Relaxed structures from a DFT study of a regular Ga atom (as a self-trapping site) near the interface of amorphous SiO2 on amorphous InGaZnO4 (model 2)

They can include metastable forms and reference structures, such as a clean host or a free molecule. Learned potentials proposed many of the starting structures, and made any amorphous part.

A periodic cell (Ga20In20O150Si35Zn20), relaxed in HSE06:
245
Lattice="11 0 0 0 11 0 0 0 26.7144" pbc="T T T"
In 8.351 5.708 0.04
O 6.964 1.417 0.134
In 0.007 9.061 0.063
O 3.536 9.085 0.122
Zn 9.019 1.166 0.217
O 7.234 3.908 0.516
Zn 10.72 3.526 0.6
O 6.725 6.883 0.718
Zn 5.888 0.113 0.942
O 6.83 9.454 0.902
O 9.758 10.571 0.987
Ga 2.553 10.546 1.111
Zn 2.689 7.595 1.225
O 9.787 7.876 1.318
Zn 2.355 2.573 1.725
O 3.994 6.287 1.686
O 4.241 0.049 1.799
O 9.52 2.418 1.759
O 1.472 9.193 1.812
O 1.006 4.082 2
O 9.07 5.345 2.038
O 1.644 0.869 2.164
Zn 10.743 6.567 2.302
In 8.526 9.251 2.26
Zn 10.568 0.752 2.439
In 7.906 3.45 2.584
In 5.755 6.68 2.58
O 3.548 3.366 2.936
O 1.522 6.85 2.939
In 2.882 5.278 3.167
O 6.619 2.042 3.384
O 7.49 7.669 3.426
Ga 4.571 10.305 3.482
O 8.932 10.828 3.545
O 6.777 5.095 3.623
Ga 1.657 8.616 3.639
O 3.556 8.794 3.713
In 0.072 3.614 3.774
Ga 8.512 6.004 3.782
O 6.367 10.227 3.778
Zn 4.818 2.427 4.008
O 0.149 1.655 4.223
Zn 1.905 0.839 4.298
O 10.094 6.752 4.346
Ga 7.369 0.701 4.435
O 9.166 4.082 4.366
O 4.471 6.29 4.39
O 3.862 0.656 4.52
O 0.916 10.025 4.628
O 1.562 4.639 5.03
Zn 6.933 8.719 5.102
Zn 10.08 0.113 5.156
Ga 5.756 5.178 5.319
Ga 3.754 7.745 5.436
O 1.824 7.823 5.516
O 4.573 3.691 5.562
O 8.632 1.378 5.656
In 0.32 6.332 5.962
O 5.056 9.04 5.966
Ga 2.784 3.629 6.111
O 6.707 6.77 6.074
O 8.332 9.598 6.145
O 6.178 0.987 6.253
O 2.298 1.847 6.266
In 9.025 3.273 6.409
O 7.058 4.257 6.399
In 4.337 0.066 6.522
Ga 1.09 9.511 6.483
O 10.997 0.018 6.922
O 9.576 5.344 6.981
O 4.069 6.676 6.983
Zn 7.865 0.396 7.307
Zn 6.177 2.72 7.272
Ga 7.791 5.857 7.28
O 2.706 9.896 7.259
Ga 0.848 1.549 7.429
O 10.838 3.081 7.498
Zn 5.633 7.769 7.463
O 10.883 8.405 7.532
Ga 9.045 8.854 7.635
O 2.865 4.09 7.878
O 1.233 6.159 7.878
O 8.036 2.263 8.156
Ga 3.044 5.932 8.272
O 8.234 7.397 8.376
Zn 10.974 4.728 8.527
O 4.4 0.614 8.597
O 8.302 10.103 8.842
Zn 3.292 2.471 8.876
O 5.405 3.074 9.004
O 7.128 5.3 8.984
O 5.396 8.721 9.042
O 1.613 1.404 9.1
Ga 0.602 7.633 9.187
In 3.541 9.685 9.154
O 2.483 7.763 9.583
O 10.488 6.254 9.748
O 4.156 5.787 9.778
Ga 8.537 2.573 9.883
Ga 5.637 4.67 9.882
Ga 8.643 6.005 9.865
O 9.93 1.401 10.172
Zn 9.663 10.508 10.182
In 5.288 1.373 10.383
In 6.938 8.914 10.355
Ga 0.64 1.932 10.546
O 9.089 4.22 10.518
O 0.027 9.062 10.469
O 3.676 2.625 10.84
O 0.976 3.714 10.941
O 3.288 10.491 11.02
O 7.263 1.993 11.141
Ga 3.66 7.055 11.131
O 8 7.135 11.18
O 5.902 10.6 11.32
Ga 2.688 3.854 11.681
O 5.973 4.761 11.694
O 8.504 9.743 11.653
O 5.313 7.845 11.832
In 1.452 9.974 11.764
Zn 10.465 4.648 11.892
O 0.849 1 12.118
O 2.983 5.629 12.223
In 9.626 8.071 12.329
O 2.716 8.21 12.334
In 7.385 0.317 12.604
Zn 6.974 3.381 12.607
O 10.759 6.388 12.619
In 4.327 9.659 12.709
In 6.719 6.4 12.755
Zn 1.425 7.013 13.192
O 0.295 9.018 13.408
O 2.605 3.386 13.461
O 6.138 1.936 13.568
O 8.046 4.702 13.609
O 10.329 3.458 13.652
O 2.425 10.46 13.809
O 8.883 0.626 13.896
In 0.932 2.091 13.867
O 8.159 7.549 13.864
O 5.613 10.541 14.105
In 3.465 5.074 14.25
O 5.271 6.22 14.38
Si 1.138 9.86 14.543
Si 9.157 4.058 14.622
Si 5.576 1.028 14.785
O 0.135 0.062 15.017
O 2.158 6.502 15.069
Si 9.495 10.932 15.179
O 4.109 1.493 15.269
Si 8.149 8.068 15.396
O 9.006 9.418 15.387
O 8.329 2.975 15.497
O 4.022 8.217 15.613
O 1.605 2.446 15.723
Si 5.292 7.218 15.689
O 9.844 5.003 15.772
O 6.576 8.155 15.791
O 1.456 8.931 15.817
O 6.562 1.124 16.077
Si 3.124 2.412 16.138
O 3.858 3.975 16.147
Si 2.521 7.754 16.057
O 9.142 0.707 16.542
Si 7.963 1.801 16.531
O 8.783 7.172 16.557
O 5.103 6.191 16.925
Si 9.381 5.792 17.11
Si 4.652 4.723 17.414
O 2.565 7.466 17.629
O 3.146 1.973 17.676
O 5.919 3.868 17.837
O 8.259 4.988 17.944
O 7.932 2.352 18.045
O 10.544 6.159 18.17
O 0.746 0.785 18.409
Si 7.382 3.778 18.531
O 3.656 4.83 18.652
Si 2.01 1.771 18.794
Si 2.579 7.904 19.185
O 1.393 3.183 19.273
O 9.867 9.777 19.252
O 2.994 9.443 19.422
Si 10.86 0.045 19.56
Si 10.857 6.547 19.717
O 1.129 7.531 19.759
O 2.892 1.067 19.957
O 3.643 7.039 20.016
O 7.331 3.826 20.134
Si 3.805 5.451 20.148
O 9.942 1.133 20.352
O 9.698 7.432 20.438
O 0.139 5.155 20.513
Si 2.567 10.585 20.5
Si 9.299 8.994 20.598
O 0.971 10.487 20.61
Si 1.265 3.995 20.665
O 5.262 5.254 20.735
O 2.665 4.733 21.026
O 7.711 9.056 20.958
Si 6.487 4.444 21.369
Si 9.409 0.592 21.791
O 0.994 2.875 21.795
O 9.834 9.982 21.827
O 7.79 0.541 21.893
O 3.214 10.446 21.943
O 7.37 5.465 22.215
Si 7.264 10.016 22.218
O 5.857 3.259 22.255
O 5.675 9.885 22.307
O 10.049 1.52 22.938
Si 4.411 10.602 22.991
Si 0.465 2.274 23.186
O 4.85 1.108 23.347
O 9.638 5.004 23.387
O 8.816 7.404 23.354
Si 8.269 5.878 23.489
Si 5.292 2.627 23.605
O 7.864 9.731 23.705
O 1.386 1.229 24.03
O 3.946 3.366 24.176
O 0.471 3.492 24.228
O 0.954 6.014 24.285
O 3.909 9.909 24.346
Si 8.884 8.657 24.377
Si 10.785 4.911 24.492
O 6.444 2.79 24.742
O 3.233 7.359 24.8
O 10.316 9.159 24.843
O 7.542 5.615 24.874
Si 2.072 6.39 25.391
Si 4.016 8.67 25.362
O 5.596 8.333 25.458
Si 1.21 1.288 25.655
Si 3.464 3.534 25.705
O 8.174 8.157 25.775
O 2.776 4.977 25.906
O 10.221 4.925 26.03
O 10.79 1.847 26.183
O 2.377 2.387 26.245
O 1.542 10.836 26.27
Si 6.354 2.873 26.361
Si 6.761 8.233 26.539
O 1.326 7.166 26.591
O 4.757 3.171 26.654
